Relaxed crystal structures

SnWO3 (P4/nmm), relaxed in r2SCAN+rVV10:
{"group": "P4/nmm", "origin": 2, "cell": {"a": 3.66, "c": 13.826}, "sites": [["Sn", "2c", 0.25, 0.25, 0.0705], ["W", "2c", 0.25, 0.25, 0.6429], ["O", "2c", 0.25, 0.25, 0.7661], ["O", "4f", 0.75, 0.25, 0.3913]]}

SnWO3 (R-3), relaxed in r2SCAN+rVV10:
{"group": "R-3", "cell": {"a": 7.73, "c": 33.808}, "sites": [["W", "18f", 0.8356, 0.0591, 0.0328], ["W", "6c", 0, 0, 0.238], ["Sn", "6c", 0, 0, 0.3711], ["Sn", "18f", 0.7388, 0.9539, 0.1391], ["O", "18f", 0.4149, 0.1325, -0.0017], ["O", "18f", 0.7686, 0.828, 0.0674], ["O", "18f", 0.653, 0.1199, 0.0689], ["O", "18f", 0.8026, 0.2491, 0.1361]]}

SnWO3 (P-3), no spin, relaxed in r2SCAN+rVV10:
{"group": "P-3", "cell": {"a": 7.511, "c": 11.429}, "sites": [["W", "6g", 0.1669, 0.9361, 0.0978], ["W", "2d", "1/3", "2/3", 0.3028], ["Sn", "2d", "2/3", "1/3", 0.116], ["Sn", "6g", 0.3532, 0.1119, 0.383], ["O", "6g", 0.4216, 0.1295, 0.0047], ["O", "6g", 0.2382, 0.1745, 0.2016], ["O", "6g", 0.3567, 0.8869, 0.2092], ["O", "6g", 0.2166, 0.7854, 0.4107]]}

SnWO3 (P-1), relaxed in r2SCAN+rVV10:
{"group": "P-1", "cell": {"a": 5.197, "b": 4.918, "c": 7.575, "alpha": 106.84, "beta": 91.16, "gamma": 122.08}, "sites": [["W", "2i", 0.3573, 0.7126, -0.0007], ["Sn", "2i", 0.0991, 0.2191, 0.3365], ["O", "2i", 0.4013, 0.1227, 0.1924], ["O", "2i", 0.0427, 0.4422, 0.1513], ["O", "2i", 0.6972, 0.754, 0.1534]]}

SnWO3 (R3m), relaxed in r2SCAN+rVV10:
{"group": "R3m", "cell": {"a": 8.648, "c": 20.987}, "sites": [["W", "9b", 0.4317, 0.8634, 0.0037], ["W", "9b", 0.7664, 0.5328, -0.0018], ["Sn", "9b", 0.1379, 0.2758, 0.1215], ["Sn", "9b", 0.121, 0.242, -0.116], ["O", "3a", 0, 0, 0.1009], ["O", "3a", "1/3", "2/3", 0.074], ["O", "3a", "2/3", "1/3", 0.066], ["O", "18c", 0.3392, 0.0019, 0.0505], ["O", "9b", 0.8788, 0.7576, -0.0633], ["O", "9b", 0.228, 0.456, -0.0554], ["O", "9b", 0.5474, 0.0948, -0.0555]]}

Sn2W3O8 (R3m), no spin, relaxed in r2SCAN+rVV10:
{"group": "R3m", "cell": {"a": 5.704, "c": 20.657}, "sites": [["W", "9b", 0.4823, 0.9646, 0], ["Sn", "3a", 0, 0, 0.114], ["Sn", "3a", 0, 0, -0.1236], ["O", "3a", "1/3", "2/3", 0.0703], ["O", "3a", "2/3", "1/3", -0.0485], ["O", "9b", 0.168, 0.336, -0.0601], ["O", "9b", 0.8323, 0.6646, 0.0508]]}

SnWO3 (P-1), no spin, relaxed in r2SCAN+rVV10:
{"group": "P-1", "cell": {"a": 4.918, "b": 4.904, "c": 7.633, "alpha": 109.45, "beta": 90.27, "gamma": 116.11}, "sites": [["W", "2i", 0.3553, 0.642, -0.0007], ["Sn", "2i", 0.1201, 0.2374, 0.3365], ["O", "2i", 0.3995, 0.1085, 0.1513], ["O", "2i", 0.0568, 0.4562, 0.1534], ["O", "2i", 0.7214, 0.7911, 0.1924]]}

SnWO3 (P-6), relaxed in r2SCAN+rVV10:
{"group": "P-6", "cell": {"a": 7.608, "c": 22.997}, "sites": [["W", "6l", 0.1673, 0.9429, 0.1537], ["W", "6l", 0.8294, 0.063, 0.2506], ["W", "2h", "1/3", "2/3", 0.0643], ["W", "2i", "2/3", "1/3", 0.352], ["Sn", "2i", "2/3", "1/3", 0.1442], ["Sn", "2h", "1/3", "2/3", 0.2594], ["Sn", "3j", 0.3162, 0.192, 0], ["Sn", "6l", 0.6875, 0.8147, 0.3919], ["Sn", "3k", 0.4074, 0.4677, 0.5], ["O", "6l", 0.4193, 0.1311, 0.2], ["O", "6l", 0.5822, 0.8674, 0.2053], ["O", "6l", 0.2389, 0.1805, 0.1031], ["O", "6l", 0.7618, 0.8245, 0.3022], ["O", "6l", 0.3535, 0.8858, 0.1013], ["O", "6l", 0.6601, 0.123, 0.3038], ["O", "3j", 0.1654, 0.7049, 0], ["O", "1a", 0, 0, 0], ["O", "6l", 0.8608, 0.3112, 0.4001], ["O", "2g", 0, 0, 0.4062]]}

SnWO3 (Cmcm), relaxed in r2SCAN+rVV10:
{"group": "Cmcm", "cell": {"a": 3.766, "b": 182.561, "c": 3.764}, "sites": [["W", "4c", 0, 0.0077, 0.25], ["W", "4c", 0, 0.0297, 0.25], ["W", "4c", 0, 0.0513, 0.25], ["W", "4c", 0, 0.0727, 0.25], ["W", "4c", 0, 0.0942, 0.25], ["W", "4c", 0, 0.1155, 0.25], ["W", "4c", 0, 0.1369, 0.25], ["W", "4c", 0, 0.1582, 0.25], ["O", "4c", 0, 0.0171, 0.25], ["O", "4c", 0, 0.0391, 0.25], ["O", "4c", 0, 0.0608, 0.25], ["O", "4c", 0, 0.0823, 0.25], ["O", "4c", 0, 0.1037, 0.25], ["O", "4c", 0, 0.1251, 0.25], ["O", "4c", 0, 0.1465, 0.25], ["O", "4c", 0, 0.1679, 0.25], ["O", "4c", 0, 0.9951, 0.25], ["O", "4c", 0, 0.9719, 0.25], ["O", "4c", 0, 0.9501, 0.25], ["O", "4c", 0, 0.9286, 0.25], ["O", "4c", 0, 0.9071, 0.25], ["O", "4c", 0, 0.8857, 0.25], ["O", "4c", 0, 0.8643, 0.25], ["O", "4c", 0, 0.8428, 0.25], ["O", "4c", 0, 0.5065, 0.25], ["O", "4c", 0, 0.5281, 0.25], ["O", "4c", 0, 0.5499, 0.25], ["O", "4c", 0, 0.5715, 0.25], ["O", "4c", 0, 0.5929, 0.25], ["O", "4c", 0, 0.6143, 0.25], ["O", "4c", 0, 0.6357, 0.25], ["O", "4c", 0, 0.6572, 0.25], ["Sn", "4c", 0, 0.324, 0.25], ["Sn", "4c", 0, 0.1854, 0.25], ["Sn", "4c", 0, 0.3051, 0.25], ["Sn", "4c", 0, 0.2045, 0.25], ["Sn", "4c", 0, 0.2846, 0.25], ["Sn", "4c", 0, 0.225, 0.25], ["Sn", "4c", 0, 0.2651, 0.25], ["Sn", "4c", 0, 0.2451, 0.25]]}

SnWO3 (P1), relaxed in r2SCAN+rVV10:
{"group": "P1", "cell": {"a": 7.614, "b": 7.63, "c": 23.339, "alpha": 88.86, "beta": 87.82, "gamma": 119.81}, "sites": [["W", "1a", 0.143, 0.935, 0.153], ["W", "1a", 0.0315, 0.2156, 0.1526], ["W", "1a", 0.7512, 0.8244, 0.1528], ["W", "1a", 0.203, 0.9829, 0.85], ["W", "1a", 0.0913, 0.2638, 0.8498], ["W", "1a", 0.8115, 0.8727, 0.8497], ["W", "1a", 0.7862, 0.0365, 0.2479], ["W", "1a", 0.8971, 0.7491, 0.2486], ["W", "1a", 0.1881, 0.1485, 0.2485], ["W", "1a", 0.8849, 0.1131, 0.7543], ["W", "1a", 0.9956, 0.8254, 0.7541], ["W", "1a", 0.2835, 0.2251, 0.7552], ["W", "1a", 0.326, 0.6718, 0.0648], ["W", "1a", 0.3511, 0.6912, 0.9379], ["W", "1a", 0.6075, 0.2917, 0.3426], ["W", "1a", 0.7308, 0.3995, 0.6617], ["Sn", "1a", 0.643, 0.3278, 0.1441], ["Sn", "1a", 0.7011, 0.3731, 0.8588], ["Sn", "1a", 0.2897, 0.6409, 0.2572], ["Sn", "1a", 0.3891, 0.7223, 0.7452], ["Sn", "1a", 0.3202, 0.207, 0.0014], ["Sn", "1a", 0.8112, 0.1375, 0.0016], ["Sn", "1a", 0.8822, 0.7005, 0.0015], ["Sn", "1a", 0.6151, 0.7696, 0.3909], ["Sn", "1a", 0.1206, 0.8388, 0.3915], ["Sn", "1a", 0.0503, 0.2744, 0.3901], ["Sn", "1a", 0.7729, 0.8797, 0.6097], ["Sn", "1a", 0.2882, 0.9576, 0.6126], ["Sn", "1a", 0.1984, 0.3762, 0.6124], ["Sn", "1a", 0.4863, 0.318, 0.4776], ["Sn", "1a", 0.379, 0.6547, 0.5108], ["Sn", "1a", 0.9113, 0.5146, 0.5276], ["O", "1a", 0.3847, 0.1173, 0.1983], ["O", "1a", 0.8336, 0.2705, 0.1983], ["O", "1a", 0.6817, 0.5681, 0.1988], ["O", "1a", 0.4628, 0.1795, 0.8044], ["O", "1a", 0.9108, 0.3315, 0.8037], ["O", "1a", 0.7603, 0.6297, 0.8041], ["O", "1a", 0.5474, 0.8501, 0.2031], ["O", "1a", 0.0992, 0.7008, 0.204], ["O", "1a", 0.2484, 0.4009, 0.2029], ["O", "1a", 0.6285, 0.9145, 0.7987], ["O", "1a", 0.1807, 0.7646, 0.7994], ["O", "1a", 0.3277, 0.4655, 0.7995], ["O", "1a", 0.2224, 0.1788, 0.1027], ["O", "1a", 0.8043, 0.0568, 0.1026], ["O", "1a", 0.9282, 0.7621, 0.1029], ["O", "1a", 0.2627, 0.2117, 0.9], ["O", "1a", 0.8442, 0.0893, 0.8996], ["O", "1a", 0.9681, 0.7943, 0.8998], ["O", "1a", 0.7103, 0.7943, 0.2997], ["O", "1a", 0.1234, 0.9109, 0.3], ["O", "1a", 0.0051, 0.2067, 0.2986], ["O", "1a", 0.8283, 0.8854, 0.7028], ["O", "1a", 0.244, 1.0057, 0.7041], ["O", "1a", 0.1249, 0.2988, 0.7022], ["O", "1a", 0.3376, 0.8837, 0.1013], ["O", "1a", 0.1007, 0.4669, 0.101], ["O", "1a", 0.5188, 0.6471, 0.1012], ["O", "1a", 0.3763, 0.9151, 0.9016], ["O", "1a", 0.14, 0.498, 0.9015], ["O", "1a", 0.5583, 0.6797, 0.901], ["O", "1a", 0.5923, 0.0848, 0.2986], ["O", "1a", 0.8244, 0.5064, 0.3015], ["O", "1a", 0.4129, 0.3165, 0.2982], ["O", "1a", 0.7182, 0.1833, 0.7017], ["O", "1a", 0.9448, 0.5972, 0.703], ["O", "1a", 0.5365, 0.423, 0.7055], ["O", "1a", 0.1707, 0.7194, 0.0013], ["O", "1a", 0.3022, 0.4768, 0.0012], ["O", "1a", 0.5439, 0.849, 0.0013], ["O", "1a", 0.0048, 0.0153, 0.0013], ["O", "1a", 0.7659, 0.2437, 0.394], ["O", "1a", 0.626, 0.5026, 0.3993], ["O", "1a", 0.3712, 0.1249, 0.3969], ["O", "1a", 0.9192, 0.3569, 0.6033], ["O", "1a", 0.8221, 0.6335, 0.6023], ["O", "1a", 0.527, 0.2498, 0.6104], ["O", "1a", 0.924, 0.9573, 0.4045], ["O", "1a", 0.0898, 0.0747, 0.5974]]}

Sn5W8O22 (P63/m), no spin, relaxed in r2SCAN+rVV10:
{"group": "P6_3/m", "cell": {"a": 7.672, "c": 18.54}, "sites": [["W", "12i", 0.1679, 0.9442, 0.06], ["W", "4f", "1/3", "2/3", 0.1702], ["Sn", "4f", "2/3", "1/3", 0.0703], ["Sn", "6h", 0.3136, 0.1935, 0.25], ["O", "12i", 0.4162, 0.1346, 0.0028], ["O", "12i", 0.2353, 0.1793, 0.1229], ["O", "12i", 0.3493, 0.8829, 0.1246], ["O", "6h", 0.1658, 0.7028, 0.25], ["O", "2a", 0, 0, 0.25]]}

SnWO3 (P21/c), relaxed in r2SCAN+rVV10:
{"group": "P2_1/c", "cell": {"a": 31.596, "b": 4.835, "c": 5.616, "beta": 94.32}, "sites": [["Sn", "4e", 0.0282, 0.1161, 0.2503], ["Sn", "4e", 0.1129, 0.0051, 0.8059], ["Sn", "4e", 0.2984, 0.5158, 0.4799], ["W", "4e", 0.2005, 0.5029, -0.001], ["W", "4e", 0.388, 0.0107, 0.3503], ["W", "4e", 0.4624, 0.5025, 0.0935], ["O", "4e", 0.1413, 0.1582, 0.5009], ["O", "4e", 0.1766, 0.7214, 0.2733], ["O", "4e", 0.2134, 0.2225, 0.2471], ["O", "4e", 0.2517, 0.6584, 0.0609], ["O", "4e", 0.3324, 0.6742, 0.804], ["O", "4e", 0.368, 0.2429, 0.0768], ["O", "4e", 0.4106, 0.7517, 0.1227], ["O", "4e", 0.4402, 0.2467, 0.3313], ["O", "4e", 0.4856, 0.7449, 0.3565]]}
